Relaxed crystal structures

Zn3WO6 (Pa-3), relaxed in r2SCAN:
{"group": "Pa-3", "cell": {"a": 9.883}, "sites": [["Zn", "24d", 0.408, 0.2496, 0.1341], ["W", "8c", 0.1186, 0.1186, 0.1186], ["O", "24d", 0.2139, 0.3032, 0.091], ["O", "24d", 0.0598, 0.9609, 0.1939]]}

Mg3WO6 (Pa-3), relaxed in r2SCAN:
{"group": "Pa-3", "cell": {"a": 9.819}, "sites": [["Mg", "24d", 0.4061, 0.2524, 0.1308], ["W", "8c", 0.121, 0.121, 0.121], ["O", "24d", 0.2086, 0.3053, 0.0912], ["O", "24d", 0.0633, 0.9565, 0.1919]]}

In2W3O12 (Ia-3d), relaxed in r2SCAN:
{"group": "Ia-3d", "cell": {"a": 13.288}, "sites": [["In", "16a", 0, 0, 0], ["W", "24d", 0.375, 0, 0.25], ["O", "96h", 0.9538, 0.0399, 0.1497]]}

Ag2WO4 (Fd-3m), relaxed in PBEsol:
{"group": "Fd-3m", "origin": 2, "cell": {"a": 9.269}, "sites": [["Ag", "16c", 0, 0, 0], ["W", "8b", 0.375, 0.375, 0.375], ["O", "32e", 0.2635, 0.2635, 0.2635]]}

In2W3O12 (P213), relaxed in r2SCAN:
{"group": "P2_13", "cell": {"a": 11.06}, "sites": [["In", "4a", 0.5856, 0.5856, 0.5856], ["In", "4a", 0.8626, 0.8626, 0.8626], ["W", "12b", 0.6276, 0.4518, 0.2714], ["O", "12b", 0.6419, 0.4938, 0.4252], ["O", "12b", 0.7665, 0.4742, 0.1943], ["O", "12b", 0.5862, 0.2966, 0.2627], ["O", "12b", 0.5136, 0.5392, 0.2013]]}

HfW2O8 (P213), relaxed in PBEsol:
{"group": "P2_13", "cell": {"a": 9.169}, "sites": [["Hf", "4a", 0.0019, 0.0019, 0.0019], ["W", "4a", 0.3421, 0.3421, 0.3421], ["W", "4a", 0.5998, 0.5998, 0.5998], ["O", "12b", 0.2047, 0.4393, 0.4465], ["O", "12b", 0.7871, 0.5673, 0.5553], ["O", "4a", 0.4902, 0.4902, 0.4902], ["O", "4a", 0.234, 0.234, 0.234]]}

HfW2O8 (C2/m), relaxed in r2SCAN:
{"group": "C2/m", "cell": {"a": 9.616, "b": 6.006, "c": 6.039, "beta": 97.95}, "sites": [["Hf", "2a", 0, 0, 0], ["W", "4i", 0.3657, 0, 0.3019], ["O", "4i", 0.1784, 0, 0.2369], ["O", "4i", 0.3915, 0, 0.5968], ["O", "8j", 0.0909, 0.2433, 0.8269]]}

HfW2O8 (C2/c), relaxed in r2SCAN:
{"group": "C2/c", "cell": {"a": 9.651, "b": 12.002, "c": 4.963, "beta": 90.52}, "sites": [["Hf", "4e", 0, 0.3309, 0.25], ["W", "8f", 0.2407, 0.0877, 0.2403], ["O", "8f", 0.3611, 0.0642, 0.9262], ["O", "8f", 0.3758, 0.166, 0.4091], ["O", "8f", 0.3488, 0.5399, 0.9569], ["O", "8f", 0.3726, 0.6944, 0.3699]]}
